Relaxed crystal structures

CaGaP (Pnma), relaxed in r2SCAN:
{"group": "Pnma", "cell": {"a": 7.019, "b": 4.401, "c": 8.442}, "sites": [["Ca", "4c", 0.1274, 0.25, 0.1648], ["Ga", "4c", 0.4892, 0.25, 0.9257], ["P", "4c", 0.1574, 0.25, 0.8235]]}

In3GaP4 (P-43m), relaxed in r2SCAN:
{"group": "P-43m", "cell": {"a": 5.792}, "sites": [["In", "3c", 0, 0.5, 0.5], ["Ga", "1a", 0, 0, 0], ["P", "4e", 0.2388, 0.2388, 0.2388]]}

Ba3As2P (P-62m), relaxed in r2SCAN:
{"group": "P-62m", "cell": {"a": 8.657, "c": 6.533}, "sites": [["Ba", "3f", 0.2992, 0, 0], ["Ba", "3g", 0.6463, 0, 0.5], ["As", "4h", "1/3", "2/3", 0.1943], ["P", "2e", 0, 0, 0.3273]]}

YAsP4 (P21/m), relaxed in r2SCAN:
{"group": "P2_1/m", "cell": {"a": 5.004, "b": 9.553, "c": 5.418, "beta": 101.84}, "sites": [["Y", "2e", 0.014, 0.25, 0.1562], ["As", "2e", 0.7368, 0.25, 0.6109], ["P", "4f", 0.2887, 0.0255, 0.9042], ["P", "4f", 0.3827, 0.0886, 0.5481]]}

CaGaP (Cmcm), relaxed in r2SCAN:
{"group": "Cmcm", "cell": {"a": 3.758, "b": 15.6, "c": 4.503}, "sites": [["Ca", "4c", 0, 0.831, 0.25], ["Ga", "4c", 0, 0.0377, 0.25], ["P", "4c", 0, 0.6422, 0.25]]}

CaGaP (Pna21), relaxed in r2SCAN:
{"group": "Pna2_1", "cell": {"a": 7.023, "b": 8.429, "c": 4.403}, "sites": [["Ca", "4a", 0.1265, 0.1646, 0.225], ["Ga", "4a", 0.4894, 0.926, 0.2489], ["P", "4a", 0.1583, 0.8231, 0.2167]]}

In3GaP4 (I-42m), relaxed in r2SCAN:
{"group": "I-42m", "cell": {"a": 5.792, "c": 11.566}, "sites": [["Ga", "2a", 0, 0, 0], ["In", "2b", 0, 0, 0.5], ["In", "4d", 0, 0.5, 0.25], ["P", "8i", 0.2362, 0.2362, 0.1195]]}
